Relaxed structures: AgInAt4

In AgInAt4, every Ag atom was replaced by Au or Hg. Each began in the structure of AgInAt4, and the atoms and the lattice relaxed within its symmetry.

AgInAt4 (I-4), relaxed in r2SCAN+SOC (our DFT code):
{"group": "I-4", "cell": {"a": 6.636, "c": 12.608}, "sites": [["Ag", "2a", 0, 0, 0], ["At", "8g", 0.228, 0.238, 0.3788], ["In", "2d", 0, 0.5, 0.75]]}

AgInAt4 (I-4), relaxed in LDA (CP2K):
{"group": "I-4", "cell": {"a": 6.344, "c": 12.206}, "sites": [["Ag", "2a", 0, 0, 0], ["At", "8g", 0.2153, 0.2364, 0.3797], ["In", "2d", 0, 0.5, 0.75]]}

AuInAt4 (I-4), relaxed in PBEsol (our DFT code):
{"group": "I-4", "cell": {"a": 6.338, "c": 12.383}, "sites": [["At", "8g", 0.2191, 0.2409, 0.3805], ["Au", "2a", 0, 0, 0], ["In", "2d", 0, 0.5, 0.75]]}

AuInAt4 (I-4), relaxed in r2SCAN+SOC (our DFT code):
{"group": "I-4", "cell": {"a": 6.508, "c": 12.729}, "sites": [["At", "8g", 0.225, 0.2456, 0.3791], ["Au", "2a", 0, 0, 0], ["In", "2d", 0, 0.5, 0.75]]}

HgInAt4 (I-4), relaxed in PBEsol (our DFT code):
{"group": "I-4", "cell": {"a": 6.415, "c": 12.921}, "sites": [["At", "8g", 0.2012, 0.2791, 0.3726], ["Hg", "2a", 0, 0, 0], ["In", "2d", 0, 0.5, 0.75]]}

HgInAt4 (I-4), relaxed in r2SCAN+SOC (our DFT code):
{"group": "I-4", "cell": {"a": 6.633, "c": 13.176}, "sites": [["At", "8g", 0.207, 0.2722, 0.3751], ["Hg", "2a", 0, 0, 0], ["In", "2d", 0, 0.5, 0.75]]}

HgInAt4 (I-4), relaxed in LDA (CP2K):
{"group": "I-4", "cell": {"a": 6.37, "c": 12.659}, "sites": [["At", "8g", 0.1958, 0.2747, 0.3736], ["Hg", "2a", 0, 0, 0], ["In", "2d", 0, 0.5, 0.75]]}

AuInAt4 (I-4), held on the lattice of AgInAt4, relaxed in r2SCAN (our DFT code):
{"group": "I-4", "cell": {"a": 6.673, "c": 12.449}, "sites": [["At", "8g", 0.2388, 0.2393, 0.379], ["Au", "2a", 0, 0, 0], ["In", "2d", 0, 0.5, 0.75]]}

AuInAt4 (I-4), held on the lattice of AgInAt4, relaxed in PBEsol (our DFT code):
{"group": "I-4", "cell": {"a": 6.443, "c": 12.268}, "sites": [["At", "8g", 0.2246, 0.2392, 0.3814], ["Au", "2a", 0, 0, 0], ["In", "2d", 0, 0.5, 0.75]]}

AuInAt4 (I-4), held on the lattice of AgInAt4, relaxed in r2SCAN+SOC (our DFT code):
{"group": "I-4", "cell": {"a": 6.638, "c": 12.604}, "sites": [["At", "8g", 0.2319, 0.2444, 0.3796], ["Au", "2a", 0, 0, 0], ["In", "2d", 0, 0.5, 0.75]]}
